Relaxed surfaces of Pd2Zr2Hf (P4/nmm)

Miller indices refer to the conventional cell with roughly a = 3.3 Å, c = 17.3 Å. A slab's termination, or an adsorbate's site, needn't be the most stable one. Unless it was free, the lattice is the bulk crystal's, which may come from another functional.

A (001) slab (2 Hf, 4 Pd and 4 Zr atoms), relaxed in r2SCAN:
10
Lattice="3.3639 0 0 0 3.3639 0 0 0 30.3448" pbc="T T F"
Pd 2.523 2.523 7.511
Zr 0.841 0.841 8.88
Hf 2.523 2.523 10.861
Pd 0.841 0.841 12.479
Zr 2.523 2.523 14.168
Zr 0.841 0.841 16.177
Pd 2.523 2.523 17.866
Hf 0.841 0.841 19.484
Zr 2.523 2.523 21.464
Pd 0.841 0.841 22.834

A (001) slab with H added as an adsorbate (1 H, 8 Hf, 16 Pd and 16 Zr atoms), relaxed in r2SCAN with the first 20 atoms held:
41
Lattice="6.7279 0 0 0 6.7279 0 0 0 30.3448" pbc="T T F"
Pd 2.523 2.523 6.261
Pd 5.887 2.523 6.261
Pd 2.523 5.887 6.261
Pd 5.887 5.887 6.261
Zr 0.841 0.841 7.63
Zr 4.205 0.841 7.63
Zr 0.841 4.205 7.63
Zr 4.205 4.205 7.63
Hf 2.523 2.523 9.611
Hf 5.887 2.523 9.611
Hf 2.523 5.887 9.611
Hf 5.887 5.887 9.611
Pd 0.841 0.841 11.229
Pd 4.205 0.841 11.229
Pd 0.841 4.205 11.229
Pd 4.205 4.205 11.229
Zr 2.523 2.523 12.918
Zr 5.887 2.523 12.918
Zr 2.523 5.887 12.918
Zr 5.887 5.887 12.918
Zr 0.841 0.836 14.926
Zr 4.205 0.837 14.924
Zr 0.841 4.21 14.926
Zr 4.205 4.209 14.924
Pd 2.528 2.523 16.592
Pd 5.882 2.523 16.592
Pd 2.538 5.887 16.623
Pd 5.872 5.887 16.623
Hf 0.841 0.858 18.233
Hf 4.205 0.869 18.241
Hf 0.841 4.188 18.233
Hf 4.205 4.176 18.241
Zr 2.534 5.887 20.171
Zr 5.876 5.887 20.171
Zr 2.505 2.523 20.288
Zr 5.904 2.523 20.288
Pd 4.205 0.778 21.6
Pd 4.205 4.268 21.6
Pd 0.841 0.673 21.663
Pd 0.841 4.373 21.663
H 0.841 2.523 21.862

A (001) slab with H added as an adsorbate (1 H, 8 Hf, 16 Pd and 16 Zr atoms), relaxed in r2SCAN with the first 20 atoms held:
41
Lattice="6.7279 0 0 0 6.7279 0 0 0 30.3448" pbc="T T F"
Pd 2.523 2.523 6.261
Pd 5.887 2.523 6.261
Pd 2.523 5.887 6.261
Pd 5.887 5.887 6.261
Zr 0.841 0.841 7.63
Zr 4.205 0.841 7.63
Zr 0.841 4.205 7.63
Zr 4.205 4.205 7.63
Hf 2.523 2.523 9.611
Hf 5.887 2.523 9.611
Hf 2.523 5.887 9.611
Hf 5.887 5.887 9.611
Pd 0.841 0.841 11.229
Pd 4.205 0.841 11.229
Pd 0.841 4.205 11.229
Pd 4.205 4.205 11.229
Zr 2.523 2.523 12.918
Zr 5.887 2.523 12.918
Zr 2.523 5.887 12.918
Zr 5.887 5.887 12.918
Zr 0.841 0.847 14.93
Zr 4.205 0.843 14.919
Zr 0.841 4.198 14.93
Zr 4.205 4.203 14.919
Pd 2.554 2.523 16.623
Pd 5.856 2.523 16.622
Pd 2.534 5.887 16.597
Pd 5.875 5.887 16.597
Hf 0.841 0.82 18.231
Hf 4.205 0.811 18.238
Hf 0.841 4.226 18.231
Hf 4.205 4.235 18.238
Zr 2.533 2.523 20.166
Zr 5.877 2.523 20.166
Zr 5.912 5.887 20.25
Zr 2.497 5.887 20.25
Pd 4.205 0.84 21.574
Pd 0.841 1.049 21.595
Pd 0.841 3.997 21.595
Pd 4.205 4.206 21.574
H 0.843 2.523 22.684

A (001) slab with H added as an adsorbate (1 H, 8 Hf, 16 Pd and 16 Zr atoms), relaxed in r2SCAN with the first 20 atoms held:
41
Lattice="6.7279 0 0 0 6.7279 0 0 0 30.3448" pbc="T T F"
Pd 2.523 2.523 6.261
Pd 5.887 2.523 6.261
Pd 2.523 5.887 6.261
Pd 5.887 5.887 6.261
Zr 0.841 0.841 7.63
Zr 4.205 0.841 7.63
Zr 0.841 4.205 7.63
Zr 4.205 4.205 7.63
Hf 2.523 2.523 9.611
Hf 5.887 2.523 9.611
Hf 2.523 5.887 9.611
Hf 5.887 5.887 9.611
Pd 0.841 0.841 11.229
Pd 4.205 0.841 11.229
Pd 0.841 4.205 11.229
Pd 4.205 4.205 11.229
Zr 2.523 2.523 12.918
Zr 5.887 2.523 12.918
Zr 2.523 5.887 12.918
Zr 5.887 5.887 12.918
Zr 0.841 0.841 14.929
Zr 4.205 0.841 14.926
Zr 0.841 4.205 14.926
Zr 4.205 4.205 14.912
Pd 2.537 2.537 16.607
Pd 5.872 2.537 16.607
Pd 2.537 5.872 16.607
Pd 5.872 5.872 16.607
Hf 0.841 0.841 18.222
Hf 4.205 0.841 18.232
Hf 0.841 4.205 18.232
Hf 4.205 4.205 18.24
Zr 2.516 2.516 20.209
Zr 5.893 2.516 20.209
Zr 2.516 5.893 20.209
Zr 5.893 5.893 20.209
Pd 0.841 0.841 21.567
Pd 4.205 0.841 21.568
Pd 0.841 4.205 21.568
Pd 4.205 4.205 21.6
H 0.841 0.841 23.172
